Relaxed point defects in Te4Ca2SnSr (R-3m)

Each is one defect in a periodic cell, named by the atoms that it adds and removes. Nearby atoms may have rearranged, and its site needn't be the most stable one. Unless it was free, the lattice is the bulk crystal's, which may come from another functional.

One Sn vacancy (Ca28Sn13Sr14Te56, charge -2), relaxed in r2SCAN+rVV10:
111
Lattice="-2.2738 -11.8149 0 -11.3689 -3.9383 0 -2.2738 -1.3128 -29.7326" pbc="T T T"
Sn -13.769 -15.761 -28.025
Sn -11.295 -11.911 -28.027
Sn -6.811 -11.814 -27.98
Sn -13.656 -7.891 -27.986
Sn -9.101 -7.874 -27.955
Sn -4.512 -7.758 -28.02
Sn -6.835 -3.91 -27.978
Te -13.679 -10.466 -26.06
Te -9.093 -10.476 -26.065
Te -11.376 -6.563 -26.069
Te -6.839 -6.547 -26.071
Te -4.55 -2.618 -26.064
Te -11.34 -14.412 -26.05
Te -4.564 -10.532 -26.049
Ca -13.652 -13.12 -24.316
Ca -9.089 -13.11 -24.291
Ca -11.382 -9.183 -24.303
Ca -6.821 -9.183 -24.301
Ca -9.105 -5.236 -24.306
Ca -4.565 -5.243 -24.291
Ca -2.277 -1.318 -24.291
Te -11.378 -11.806 -22.451
Te -9.099 -7.869 -22.455
Te -13.642 -15.746 -22.45
Te -6.82 -11.811 -22.44
Te -13.648 -7.875 -22.44
Te -4.551 -7.876 -22.448
Te -6.828 -3.932 -22.445
Sr -11.371 -14.433 -20.496
Sr -13.647 -10.501 -20.494
Sr -9.099 -10.497 -20.499
Sr -4.548 -10.5 -20.495
Sr -11.369 -6.559 -20.498
Sr -6.825 -6.563 -20.497
Sr -4.551 -2.623 -20.491
Te -13.646 -13.125 -18.472
Te -9.096 -13.124 -18.472
Te -11.373 -9.185 -18.475
Te -6.822 -9.188 -18.474
Te -4.551 -5.251 -18.472
Te -9.095 -5.247 -18.474
Te -2.273 -1.311 -18.474
Ca -13.643 -15.752 -16.687
Ca -11.371 -11.812 -16.686
Ca -6.82 -11.813 -16.686
Ca -9.096 -7.873 -16.686
Ca -4.551 -7.876 -16.684
Ca -6.821 -3.938 -16.685
Ca -2.277 -3.936 -16.686
Te -11.371 -14.441 -14.866
Te -9.095 -10.501 -14.867
Te -4.548 -10.502 -14.863
Te -11.37 -6.562 -14.865
Te -6.822 -6.563 -14.861
Te -2.276 -6.562 -14.864
Te -4.547 -2.624 -14.863
Ca -13.642 -13.128 -13.041
Ca -9.097 -13.127 -13.042
Ca -11.369 -9.188 -13.042
Ca -6.822 -9.19 -13.04
Ca -9.097 -5.251 -13.04
Ca -4.549 -5.252 -13.04
Ca -2.275 -1.312 -13.04
Te -13.643 -15.754 -11.256
Te -11.368 -11.815 -11.26
Te -6.823 -11.814 -11.257
Te -9.097 -7.875 -11.258
Te -4.548 -7.881 -11.257
Te -6.821 -3.939 -11.259
Te -2.277 -3.939 -11.258
Sr -11.363 -14.441 -9.233
Sr -9.096 -10.502 -9.232
Sr -4.543 -10.507 -9.232
Sr -11.374 -6.569 -9.234
Sr -6.821 -6.566 -9.228
Sr -2.274 -6.57 -9.235
Sr -4.55 -2.623 -9.232
Te -9.089 -13.123 -7.277
Te -11.377 -9.196 -7.286
Te -6.816 -9.204 -7.281
Te -2.266 -9.2 -7.283
Te -9.105 -5.252 -7.285
Te -4.536 -5.248 -7.283
Te -2.275 -1.316 -7.269
Ca -13.667 -15.776 -5.394
Ca -11.365 -11.821 -5.445
Ca -6.787 -11.837 -5.385
Ca -9.095 -7.888 -5.436
Ca -4.539 -7.882 -5.437
Ca -6.82 -3.946 -5.44
Ca -2.267 -3.912 -5.391
Te -11.382 -14.453 -3.667
Te -9.084 -10.537 -3.663
Te -4.538 -10.459 -3.655
Te -11.32 -6.596 -3.655
Te -6.816 -6.576 -3.654
Te -2.256 -6.557 -3.658
Te -4.59 -2.664 -3.659
Sn -9.032 -13.152 -1.817
Sn -2.326 -9.265 -1.815
Sn -11.407 -9.153 -1.809
Sn -6.756 -9.227 -1.819
Sn -9.166 -5.304 -1.828
Sn -4.551 -5.17 -1.82
Te -11.363 -11.818 -0.015
Te -6.81 -11.826 -0.016
Te -2.28 -11.813 -0.014
Te -9.094 -7.873 -0.005
Te -4.552 -7.885 -0.006
Te -6.818 -3.938 -0.002
Te -2.266 -3.936 -0.018

One Sn vacancy (Ca28Sn13Sr14Te56, charge -1, atomic moments summing to 0.6 μB), relaxed in r2SCAN+rVV10:
111
Lattice="-2.2738 -11.8149 0 -11.3689 -3.9383 0 -2.2738 -1.3128 -29.7326" pbc="T T T"
Te -11.379 -9.181 -29.729
Te -6.816 -9.203 -29.729
Sn -13.779 -15.763 -28.013
Sn -11.322 -11.889 -28.017
Sn -6.805 -11.812 -27.959
Sn -13.673 -7.885 -27.987
Sn -4.518 -7.759 -28.007
Sn -6.84 -3.914 -27.971
Sn -9.111 -7.863 -27.945
Te -11.325 -14.396 -26.074
Te -13.676 -10.456 -26.062
Te -9.086 -10.483 -26.087
Te -4.556 -10.537 -26.057
Te -11.384 -6.576 -26.081
Te -6.846 -6.543 -26.074
Te -4.552 -2.623 -26.065
Ca -13.648 -13.12 -24.291
Ca -9.088 -13.11 -24.268
Ca -11.376 -9.186 -24.277
Ca -6.821 -9.185 -24.279
Ca -9.111 -5.23 -24.286
Ca -4.566 -5.241 -24.267
Ca -2.28 -1.321 -24.268
Te -13.645 -15.745 -22.459
Te -11.377 -11.808 -22.458
Te -9.098 -7.868 -22.466
Te -4.552 -7.875 -22.458
Te -6.832 -3.931 -22.454
Te -6.822 -11.811 -22.448
Te -13.647 -7.876 -22.446
Sr -11.372 -14.434 -20.483
Sr -13.647 -10.501 -20.482
Sr -9.099 -10.496 -20.487
Sr -4.549 -10.499 -20.483
Sr -11.369 -6.559 -20.487
Sr -6.825 -6.562 -20.486
Sr -4.552 -2.624 -20.481
Te -13.646 -13.125 -18.475
Te -9.096 -13.123 -18.474
Te -11.371 -9.185 -18.476
Te -6.823 -9.187 -18.475
Te -4.552 -5.252 -18.474
Te -9.096 -5.248 -18.477
Te -2.274 -1.311 -18.477
Ca -13.644 -15.752 -16.68
Ca -11.371 -11.812 -16.679
Ca -6.82 -11.813 -16.679
Ca -9.096 -7.872 -16.679
Ca -4.55 -7.876 -16.676
Ca -6.822 -3.937 -16.678
Ca -2.277 -3.937 -16.679
Te -11.371 -14.441 -14.866
Te -9.096 -10.501 -14.867
Te -4.548 -10.502 -14.863
Te -11.371 -6.562 -14.865
Te -6.823 -6.564 -14.86
Te -2.276 -6.562 -14.863
Te -4.546 -2.624 -14.863
Ca -13.642 -13.128 -13.047
Ca -9.096 -13.128 -13.048
Ca -11.369 -9.188 -13.048
Ca -6.822 -9.192 -13.045
Ca -9.097 -5.251 -13.045
Ca -4.549 -5.253 -13.046
Ca -2.275 -1.312 -13.045
Te -13.643 -15.754 -11.252
Te -11.367 -11.815 -11.258
Te -6.821 -11.816 -11.253
Te -9.096 -7.876 -11.255
Te -4.547 -7.88 -11.254
Te -6.82 -3.94 -11.256
Te -2.277 -3.94 -11.256
Sr -11.362 -14.441 -9.244
Sr -9.095 -10.503 -9.243
Sr -4.542 -10.506 -9.242
Sr -11.373 -6.57 -9.246
Sr -6.82 -6.568 -9.239
Sr -2.272 -6.57 -9.246
Sr -4.549 -2.625 -9.244
Te -13.632 -13.139 -7.274
Te -9.085 -13.125 -7.269
Te -11.374 -9.195 -7.276
Te -6.817 -9.205 -7.276
Te -9.103 -5.252 -7.282
Te -4.536 -5.251 -7.277
Te -2.274 -1.318 -7.262
Ca -11.36 -11.823 -5.468
Ca -9.099 -7.884 -5.459
Ca -4.539 -7.886 -5.46
Ca -6.819 -3.948 -5.462
Ca -13.663 -15.777 -5.425
Ca -6.785 -11.839 -5.41
Ca -2.269 -3.913 -5.42
Te -11.391 -14.46 -3.66
Te -9.074 -10.529 -3.659
Te -2.249 -6.553 -3.654
Te -4.528 -10.455 -3.646
Te -11.325 -6.594 -3.645
Te -6.819 -6.584 -3.649
Te -4.599 -2.676 -3.642
Sn -9.022 -13.154 -1.83
Sn -2.313 -9.257 -1.828
Sn -6.732 -9.236 -1.836
Sn -11.394 -9.149 -1.827
Sn -9.157 -5.311 -1.843
Sn -4.553 -5.186 -1.833
Te -13.64 -15.75 -0.018
Te -11.377 -11.81 -0.005
Te -6.842 -11.809 0.002
Te -2.275 -3.953 -0.022
Te -6.808 -3.929 -0.004

One interstitial Te atom (Ca28Sn14Sr14Te57, charge -2), loosely relaxed in r2SCAN+rVV10:
113
Lattice="-2.2738 -11.8149 0 -11.3689 -3.9383 0 -2.2738 -1.3128 -29.7326" pbc="T T T"
Sn -13.68 -15.475 -28.074
Sn -4.492 -7.533 -28.062
Sn -11.348 -11.756 -28.042
Sn -6.593 -11.602 -27.974
Sn -9.04 -7.973 -27.919
Sn -6.9 -3.925 -27.939
Sn -13.616 -7.758 -27.76
Te -4.406 -12.969 -26.619
Te -4.577 -9.762 -26.243
Te -11.455 -14.476 -26.071
Te -6.908 -6.548 -26.122
Te -8.994 -10.697 -26.038
Te -13.611 -10.492 -26.044
Te -4.863 -3.043 -25.961
Te -10.971 -7.072 -25.904
Ca -9.125 -13.269 -24.261
Ca -13.657 -13.143 -24.27
Ca -6.882 -9.181 -24.283
Ca -9.099 -5.311 -24.267
Ca -11.286 -9.461 -24.172
Ca -4.602 -5.481 -24.215
Ca -2.325 -1.623 -23.812
Te -13.658 -15.832 -22.409
Te -6.858 -11.891 -22.399
Te -4.57 -8.007 -22.351
Te -6.841 -4.056 -22.363
Te -11.372 -11.981 -22.341
Te -13.649 -8.143 -22.294
Te -9.085 -7.959 -22.344
Sr -11.37 -14.565 -20.413
Sr -13.651 -10.679 -20.374
Sr -9.107 -10.582 -20.428
Sr -4.566 -10.6 -20.423
Sr -11.362 -6.667 -20.426
Sr -6.825 -6.655 -20.422
Sr -4.578 -2.732 -20.427
Te -13.651 -13.24 -18.395
Te -9.098 -13.197 -18.424
Te -11.379 -9.271 -18.417
Te -6.827 -9.263 -18.413
Te -9.102 -5.34 -18.409
Te -4.554 -5.331 -18.412
Te -2.283 -1.399 -18.435
Ca -6.822 -11.87 -16.653
Ca -13.652 -15.831 -16.639
Ca -11.371 -11.878 -16.644
Ca -9.103 -7.941 -16.644
Ca -4.557 -7.934 -16.642
Ca -6.826 -3.993 -16.649
Ca -2.282 -3.997 -16.649
Te -4.552 -2.655 -14.851
Te -11.374 -14.483 -14.844
Te -13.648 -10.541 -14.848
Te -9.097 -10.541 -14.848
Te -4.553 -10.54 -14.845
Te -11.376 -6.608 -14.844
Te -6.833 -6.597 -14.847
Ca -13.646 -13.142 -13.039
Ca -9.1 -13.141 -13.04
Ca -11.375 -9.208 -13.039
Ca -6.827 -9.201 -13.041
Ca -9.104 -5.267 -13.037
Ca -4.552 -5.26 -13.044
Ca -2.279 -1.325 -13.037
Te -13.647 -15.748 -11.273
Te -11.371 -11.812 -11.275
Te -6.825 -11.803 -11.277
Te -9.105 -7.871 -11.276
Te -4.551 -7.864 -11.28
Te -6.828 -3.933 -11.28
Te -2.278 -3.931 -11.275
Sr -11.371 -14.417 -9.265
Sr -9.1 -10.476 -9.265
Sr -4.547 -10.463 -9.267
Sr -11.377 -6.536 -9.26
Sr -6.829 -6.535 -9.275
Sr -2.271 -6.532 -9.271
Sr -4.556 -2.587 -9.272
Te -4.552 -5.197 -7.354
Te -9.105 -13.084 -7.331
Te -11.369 -9.149 -7.329
Te -6.826 -9.136 -7.34
Te -2.264 -9.13 -7.34
Te -9.098 -5.218 -7.34
Te -2.284 -1.248 -7.344
Ca -13.63 -15.671 -5.519
Ca -11.358 -11.748 -5.475
Ca -6.836 -11.734 -5.499
Ca -9.091 -7.831 -5.478
Ca -4.529 -7.775 -5.515
Ca -6.825 -3.91 -5.506
Ca -2.294 -3.84 -5.517
Te -11.335 -14.396 -3.764
Te -4.537 -10.373 -3.801
Te -11.386 -6.461 -3.806
Te -2.257 -6.414 -3.787
Te -4.608 -2.529 -3.779
Te -9.087 -10.45 -3.688
Te -6.805 -6.536 -3.738
Sn -2.289 -9.095 -1.957
Sn -9.085 -5.151 -1.888
Sn -2.263 -1.187 -1.934
Sn -9.029 -13.078 -1.785
Sn -6.807 -9.083 -1.809
Sn -11.371 -9.041 -1.841
Sn -4.503 -5.129 -1.808
Te -2.298 -11.663 -0.388
Te -4.432 -7.709 -0.157
Te -2.31 -3.65 -0.163
Te -11.382 -11.57 -0.143
Te -9.078 -7.831 -0.068
Te -6.824 -11.769 -0.026
Te -6.906 -3.984 -0.029

One interstitial Te atom (Ca28Sn14Sr14Te57, charge -1, atomic moments summing to 0.6 μB), relaxed in r2SCAN+rVV10:
113
Lattice="-2.2738 -11.8149 0 -11.3689 -3.9383 0 -2.2738 -1.3128 -29.7326" pbc="T T T"
Sn -13.427 -15.438 -28.252
Sn -11.318 -11.705 -28.02
Sn -8.961 -7.966 -28.017
Sn -4.52 -7.615 -27.985
Sn -13.661 -7.772 -27.938
Sn -6.848 -3.883 -27.934
Sn -6.503 -11.804 -27.834
Te -12.97 -5.182 -26.562
Te -4.677 -9.906 -26.159
Te -11.457 -14.453 -26.097
Te -9.021 -10.658 -26.065
Te -13.642 -10.465 -26.075
Te -6.856 -6.473 -26.132
Te -4.759 -2.827 -26.011
Te -10.816 -7.134 -25.904
Ca -13.707 -13.138 -24.273
Ca -6.947 -9.12 -24.25
Ca -9.157 -13.213 -24.249
Ca -4.589 -5.366 -24.237
Ca -9.095 -5.26 -24.229
Ca -11.348 -9.461 -24.132
Ca -2.496 -1.5 -23.827
Te -13.712 -15.818 -22.438
Te -11.42 -11.975 -22.351
Te -6.947 -11.818 -22.367
Te -4.597 -7.944 -22.391
Te -6.847 -4.009 -22.391
Te -13.672 -8.06 -22.333
Te -9.135 -7.928 -22.337
Sr -11.412 -14.562 -20.412
Sr -13.692 -10.628 -20.384
Sr -4.594 -10.554 -20.431
Sr -9.167 -10.548 -20.387
Sr -11.404 -6.628 -20.419
Sr -6.85 -6.63 -20.42
Sr -4.604 -2.699 -20.406
Te -13.677 -13.217 -18.413
Te -9.136 -13.19 -18.424
Te -11.422 -9.245 -18.414
Te -6.85 -9.247 -18.42
Te -9.128 -5.329 -18.414
Te -4.579 -5.312 -18.418
Te -2.314 -1.368 -18.442
Ca -6.848 -11.861 -16.65
Ca -13.675 -15.817 -16.64
Ca -11.399 -11.868 -16.64
Ca -9.123 -7.934 -16.641
Ca -4.576 -7.926 -16.64
Ca -6.851 -3.989 -16.642
Ca -2.309 -3.979 -16.643
Te -11.392 -14.48 -14.844
Te -9.116 -10.538 -14.847
Te -4.57 -10.539 -14.848
Te -11.391 -6.603 -14.843
Te -6.847 -6.599 -14.844
Te -2.298 -6.599 -14.846
Te -4.573 -2.652 -14.848
Ca -13.66 -13.146 -13.04
Ca -9.114 -13.143 -13.04
Ca -11.386 -9.211 -13.042
Ca -6.837 -9.208 -13.042
Ca -9.114 -5.27 -13.038
Ca -4.564 -5.266 -13.043
Ca -2.292 -1.328 -13.04
Te -13.657 -15.756 -11.264
Te -11.379 -11.819 -11.266
Te -6.834 -11.812 -11.266
Te -9.11 -7.88 -11.268
Te -4.56 -7.876 -11.267
Te -6.833 -3.94 -11.27
Te -2.285 -3.937 -11.269
Sr -11.373 -14.429 -9.273
Sr -9.103 -10.487 -9.268
Sr -4.553 -10.48 -9.27
Sr -6.831 -6.552 -9.274
Sr -11.38 -6.549 -9.267
Sr -2.274 -6.542 -9.278
Sr -4.556 -2.604 -9.277
Te -9.097 -13.103 -7.318
Te -11.369 -9.161 -7.312
Te -6.824 -9.165 -7.314
Te -2.264 -9.145 -7.327
Te -9.1 -5.231 -7.324
Te -4.546 -5.214 -7.336
Te -2.285 -1.269 -7.321
Ca -13.624 -15.68 -5.529
Ca -11.347 -11.771 -5.502
Ca -6.83 -11.78 -5.499
Ca -9.08 -7.841 -5.499
Ca -4.53 -7.806 -5.525
Ca -6.822 -3.927 -5.524
Ca -2.285 -3.875 -5.523
Te -4.539 -10.412 -3.768
Te -11.371 -6.474 -3.795
Te -2.243 -6.468 -3.759
Te -11.319 -14.406 -3.749
Te -9.08 -10.462 -3.688
Te -6.789 -6.545 -3.718
Te -4.602 -2.605 -3.744
Sn -2.264 -9.132 -1.932
Sn -11.362 -9.028 -1.857
Sn -9.064 -5.165 -1.918
Sn -2.248 -1.211 -1.931
Sn -8.996 -13.017 -1.837
Sn -6.759 -9.126 -1.814
Sn -4.478 -5.221 -1.832
Te -2.289 -11.755 -0.34
Te -11.379 -11.536 -0.162
Te -4.414 -7.889 -0.1
Te -9.068 -7.809 -0.06
Te -6.82 -4.002 -0.057
Te -2.303 -3.724 -0.135
Te -6.792 -11.744 -0.03

One interstitial Sr atom (Ca28Sn14Sr15Te56, charge +2), relaxed in r2SCAN+rVV10:
113
Lattice="-2.2738 -11.8149 0 -11.3689 -3.9383 0 -2.2738 -1.3128 -29.7326" pbc="T T T"
Te -11.347 -9.198 -29.729
Te -6.811 -9.164 -29.725
Te -9.122 -5.253 -29.721
Sr -4.581 -2.616 -28.806
Sn -11.348 -11.844 -27.953
Sn -9.098 -7.877 -27.957
Sn -13.661 -15.746 -27.948
Sn -4.528 -7.862 -27.947
Sn -6.786 -11.332 -27.717
Sn -13.25 -8.112 -27.702
Sn -7.237 -4.18 -27.715
Te -9.088 -10.449 -26.055
Te -6.862 -6.571 -26.054
Te -11.372 -14.436 -26.017
Te -13.639 -10.499 -26.019
Te -4.55 -10.497 -26.01
Te -11.341 -6.576 -26.048
Te -4.529 -2.635 -25.738
Ca -13.637 -13.124 -24.125
Ca -9.079 -13.125 -24.138
Ca -11.371 -9.172 -24.124
Ca -6.834 -9.2 -24.12
Ca -4.552 -5.251 -24.123
Ca -9.078 -5.248 -24.123
Ca -2.274 -1.319 -24.119
Te -13.633 -15.746 -22.419
Te -11.363 -11.811 -22.424
Te -6.822 -11.792 -22.382
Te -13.622 -7.888 -22.38
Te -9.092 -7.871 -22.404
Te -4.543 -7.885 -22.419
Te -6.835 -3.946 -22.383
Sr -11.364 -14.438 -20.385
Sr -13.64 -10.504 -20.384
Sr -9.095 -10.498 -20.381
Sr -4.546 -10.503 -20.384
Sr -11.363 -6.561 -20.38
Sr -6.82 -6.566 -20.381
Sr -4.545 -2.625 -20.389
Te -13.642 -13.129 -18.447
Te -9.093 -13.127 -18.445
Te -11.367 -9.191 -18.44
Te -6.818 -9.189 -18.441
Te -4.547 -5.253 -18.445
Te -9.094 -5.248 -18.442
Te -2.272 -1.311 -18.443
Ca -13.641 -15.755 -16.646
Ca -11.367 -11.815 -16.646
Ca -6.819 -11.813 -16.647
Ca -9.094 -7.875 -16.647
Ca -4.548 -7.877 -16.645
Ca -6.819 -3.939 -16.647
Ca -2.275 -3.94 -16.648
Te -11.369 -14.441 -14.861
Te -9.093 -10.502 -14.86
Te -4.546 -10.502 -14.859
Te -11.37 -6.564 -14.859
Te -6.823 -6.563 -14.859
Te -2.275 -6.565 -14.859
Te -4.546 -2.624 -14.86
Ca -13.64 -13.128 -13.072
Ca -9.097 -13.126 -13.073
Ca -11.37 -9.19 -13.074
Ca -6.82 -9.188 -13.074
Ca -9.096 -5.252 -13.074
Ca -4.551 -5.253 -13.074
Ca -2.275 -1.312 -13.073
Te -13.642 -15.757 -11.277
Te -11.368 -11.815 -11.274
Te -6.82 -11.81 -11.277
Te -9.098 -7.878 -11.276
Te -4.544 -7.879 -11.274
Te -6.825 -3.937 -11.276
Te -2.279 -3.94 -11.277
Sr -11.375 -14.439 -9.333
Sr -9.094 -10.507 -9.335
Sr -4.539 -10.506 -9.333
Sr -11.376 -6.571 -9.334
Sr -6.822 -6.565 -9.344
Sr -2.271 -6.564 -9.334
Sr -4.553 -2.618 -9.336
Te -9.107 -13.136 -7.309
Te -11.357 -9.199 -7.313
Te -6.807 -9.193 -7.324
Te -2.276 -9.179 -7.305
Te -9.101 -5.265 -7.326
Te -4.554 -5.24 -7.327
Te -2.277 -1.316 -7.305
Ca -13.628 -15.747 -5.604
Ca -11.368 -11.817 -5.559
Ca -6.838 -11.811 -5.602
Ca -9.062 -7.895 -5.594
Ca -4.546 -7.846 -5.588
Ca -6.849 -3.955 -5.594
Ca -2.267 -3.965 -5.609
Te -6.818 -6.558 -3.757
Te -11.399 -14.468 -3.713
Te -9.066 -10.527 -3.708
Te -4.556 -10.524 -3.706
Te -11.364 -6.569 -3.717
Te -2.265 -6.535 -3.708
Te -4.524 -2.638 -3.711
Sn -2.275 -1.311 -2.35
Sn -9.151 -13.072 -1.863
Sn -11.416 -9.272 -1.86
Sn -6.845 -9.177 -1.915
Sn -2.194 -9.2 -1.861
Sn -9.114 -5.26 -1.907
Sn -4.536 -5.243 -1.905
Te -7.083 -11.649 -0.164
Te -13.388 -15.605 -0.115
Te -2.282 -4.24 -0.112
Te -11.37 -11.82 -0.01

One interstitial Sr atom (Ca28Sn14Sr15Te56, charge +1, atomic moments summing to 0.5 μB), relaxed in r2SCAN+rVV10:
113
Lattice="-2.2738 -11.8149 0 -11.3689 -3.9383 0 -2.2738 -1.3128 -29.7326" pbc="T T T"
Te -13.638 -13.144 -29.703
Te -11.347 -9.18 -29.7
Te -6.827 -9.175 -29.695
Te -9.105 -5.258 -29.688
Sr -4.573 -2.629 -29.022
Sn -11.357 -11.843 -27.969
Sn -13.657 -15.735 -27.942
Sn -9.098 -7.878 -27.946
Sn -4.527 -7.883 -27.947
Sn -6.79 -11.393 -27.727
Sn -13.286 -8.099 -27.713
Sn -7.194 -4.147 -27.705
Te -11.345 -14.425 -25.993
Te -13.666 -10.485 -26.003
Te -9.077 -10.46 -26.04
Te -4.559 -10.533 -25.99
Te -11.357 -6.586 -26.03
Te -6.855 -6.547 -26.032
Te -4.544 -2.625 -25.84
Ca -13.643 -13.127 -24.154
Ca -9.065 -13.125 -24.163
Ca -4.557 -5.226 -24.157
Ca -2.29 -1.339 -24.154
Ca -11.374 -9.183 -24.149
Ca -6.829 -9.198 -24.145
Ca -9.088 -5.247 -24.146
Te -13.643 -15.752 -22.418
Te -11.365 -11.819 -22.423
Te -6.818 -11.797 -22.381
Te -13.629 -7.89 -22.379
Te -9.093 -7.874 -22.401
Te -4.545 -7.876 -22.418
Te -6.834 -3.944 -22.382
Sr -11.367 -14.44 -20.403
Sr -13.639 -10.507 -20.402
Sr -9.097 -10.503 -20.401
Sr -4.546 -10.502 -20.402
Sr -11.367 -6.563 -20.399
Sr -6.819 -6.566 -20.4
Sr -4.545 -2.626 -20.403
Te -13.641 -13.13 -18.443
Te -9.093 -13.127 -18.442
Te -11.369 -9.193 -18.439
Te -6.819 -9.191 -18.44
Te -9.094 -5.251 -18.44
Te -4.548 -5.254 -18.442
Te -2.271 -1.312 -18.439
Ca -13.641 -15.755 -16.647
Ca -11.368 -11.815 -16.647
Ca -6.819 -11.814 -16.648
Ca -9.096 -7.876 -16.649
Ca -4.547 -7.879 -16.648
Ca -6.82 -3.938 -16.648
Ca -2.276 -3.94 -16.648
Te -11.37 -14.44 -14.858
Te -9.095 -10.501 -14.86
Te -4.547 -10.502 -14.857
Te -11.37 -6.565 -14.858
Te -6.823 -6.565 -14.858
Te -2.277 -6.565 -14.857
Te -4.547 -2.624 -14.857
Ca -13.641 -13.128 -13.062
Ca -9.098 -13.125 -13.063
Ca -11.371 -9.191 -13.063
Ca -6.822 -9.188 -13.064
Ca -9.097 -5.252 -13.065
Ca -4.552 -5.252 -13.063
Ca -2.276 -1.313 -13.064
Te -13.641 -15.758 -11.278
Te -11.37 -11.816 -11.27
Te -6.821 -11.808 -11.277
Te -9.097 -7.875 -11.276
Te -4.547 -7.877 -11.273
Te -6.828 -3.937 -11.274
Te -2.281 -3.942 -11.276
Sr -11.374 -14.441 -9.303
Sr -9.095 -10.498 -9.307
Sr -4.533 -10.506 -9.316
Sr -11.379 -6.576 -9.316
Sr -6.824 -6.563 -9.309
Sr -2.275 -6.567 -9.302
Sr -4.557 -2.612 -9.321
Te -9.093 -13.119 -7.307
Te -11.373 -9.192 -7.306
Te -6.785 -9.211 -7.326
Te -2.274 -9.201 -7.298
Te -9.132 -5.267 -7.325
Te -4.544 -5.208 -7.333
Te -2.278 -1.317 -7.311
Ca -9.026 -7.93 -5.592
Ca -4.531 -7.792 -5.588
Ca -6.89 -3.954 -5.598
Ca -13.689 -15.782 -5.519
Ca -11.369 -11.817 -5.542
Ca -6.786 -11.84 -5.527
Ca -2.265 -3.905 -5.528
Te -6.81 -6.532 -3.763
Te -11.438 -14.468 -3.71
Te -9.046 -10.567 -3.707
Te -4.57 -10.291 -3.686
Te -11.182 -6.693 -3.685
Te -2.238 -6.508 -3.705
Te -4.695 -2.742 -3.687
Sn -2.257 -1.301 -2.672
Sn -9.151 -13.109 -1.853
Sn -11.377 -9.278 -1.85
Sn -2.215 -9.17 -1.853
Sn -6.839 -9.132 -1.915
Sn -9.073 -5.266 -1.888
Sn -4.562 -5.252 -1.879
Te -7.119 -11.618 -0.162
Te -13.346 -15.581 -0.101
Te -2.27 -4.298 -0.098

One interstitial Ca atom (Ca29Sn14Sr14Te56, charge +2), relaxed in r2SCAN+rVV10:
113
Lattice="-2.2738 -11.8149 0 -11.3689 -3.9383 0 -2.2738 -1.3128 -29.7326" pbc="T T T"
Te -11.348 -9.209 -29.728
Te -6.809 -9.165 -29.727
Te -9.124 -5.252 -29.722
Ca -4.576 -2.617 -28.804
Sn -9.097 -7.878 -27.953
Sn -13.672 -15.751 -27.943
Sn -11.342 -11.851 -27.943
Sn -4.527 -7.845 -27.942
Sn -6.795 -11.399 -27.772
Sn -13.301 -8.079 -27.761
Sn -7.187 -4.145 -27.771
Te -9.083 -10.464 -26.069
Te -11.358 -6.577 -26.064
Te -6.858 -6.554 -26.069
Te -11.37 -14.446 -26.039
Te -13.641 -10.49 -26.043
Te -4.564 -10.495 -26.039
Te -4.533 -2.626 -25.831
Ca -13.643 -13.124 -24.151
Ca -9.082 -13.126 -24.163
Ca -4.552 -5.243 -24.156
Ca -2.279 -1.316 -24.152
Ca -11.371 -9.176 -24.148
Ca -6.834 -9.194 -24.143
Ca -9.085 -5.249 -24.144
Te -13.64 -15.748 -22.435
Te -11.367 -11.814 -22.441
Te -6.821 -11.798 -22.408
Te -13.63 -7.882 -22.405
Te -9.097 -7.871 -22.422
Te -4.547 -7.875 -22.438
Te -6.83 -3.942 -22.406
Sr -11.367 -14.438 -20.401
Sr -13.64 -10.503 -20.401
Sr -9.095 -10.499 -20.398
Sr -4.547 -10.5 -20.402
Sr -11.366 -6.561 -20.396
Sr -6.821 -6.565 -20.398
Sr -4.546 -2.624 -20.402
Te -13.642 -13.128 -18.461
Te -9.093 -13.127 -18.454
Te -11.368 -9.191 -18.453
Te -6.818 -9.189 -18.453
Te -4.547 -5.252 -18.458
Te -9.096 -5.249 -18.454
Te -2.272 -1.309 -18.455
Ca -13.641 -15.752 -16.653
Ca -11.369 -11.815 -16.652
Ca -6.819 -11.813 -16.652
Ca -9.094 -7.875 -16.653
Ca -4.546 -7.878 -16.652
Ca -6.819 -3.939 -16.653
Ca -2.275 -3.939 -16.653
Te -11.369 -14.441 -14.863
Te -9.094 -10.503 -14.864
Te -4.546 -10.502 -14.861
Te -11.369 -6.563 -14.862
Te -6.821 -6.563 -14.861
Te -2.275 -6.564 -14.861
Te -4.546 -2.625 -14.863
Ca -13.64 -13.128 -13.073
Ca -9.096 -13.127 -13.073
Ca -11.369 -9.189 -13.073
Ca -6.82 -9.189 -13.073
Ca -9.095 -5.251 -13.073
Ca -4.55 -5.252 -13.073
Ca -2.274 -1.313 -13.073
Te -13.641 -15.756 -11.271
Te -11.369 -11.816 -11.269
Te -6.818 -11.812 -11.271
Te -9.098 -7.876 -11.271
Te -4.543 -7.878 -11.27
Te -6.823 -3.937 -11.271
Te -2.276 -3.941 -11.27
Sr -11.371 -14.44 -9.318
Sr -9.092 -10.506 -9.32
Sr -4.538 -10.504 -9.32
Sr -11.372 -6.572 -9.321
Sr -6.821 -6.565 -9.33
Sr -2.271 -6.564 -9.318
Sr -4.552 -2.622 -9.32
Te -9.103 -13.135 -7.292
Te -11.355 -9.199 -7.296
Te -6.805 -9.192 -7.307
Te -2.275 -9.18 -7.29
Te -9.099 -5.265 -7.311
Te -4.556 -5.245 -7.308
Te -2.272 -1.317 -7.292
Ca -13.622 -15.748 -5.582
Ca -6.836 -11.811 -5.582
Ca -9.061 -7.894 -5.57
Ca -4.545 -7.851 -5.565
Ca -6.846 -3.956 -5.57
Ca -2.266 -3.967 -5.587
Ca -11.366 -11.818 -5.54
Te -11.388 -14.469 -3.683
Te -9.069 -10.522 -3.682
Te -4.552 -10.534 -3.684
Te -11.369 -6.566 -3.691
Te -6.814 -6.563 -3.721
Te -2.268 -6.545 -3.682
Te -4.517 -2.634 -3.687
Sn -2.274 -1.313 -2.262
Sn -6.83 -9.187 -1.889
Sn -9.121 -5.272 -1.884
Sn -4.54 -5.23 -1.88
Sn -9.14 -13.081 -1.845
Sn -11.409 -9.26 -1.843
Sn -2.209 -9.199 -1.843
Te -13.463 -15.653 -0.08
Te -7.002 -11.7 -0.113
Te -2.281 -4.145 -0.076
Te -11.37 -11.819 -0.004
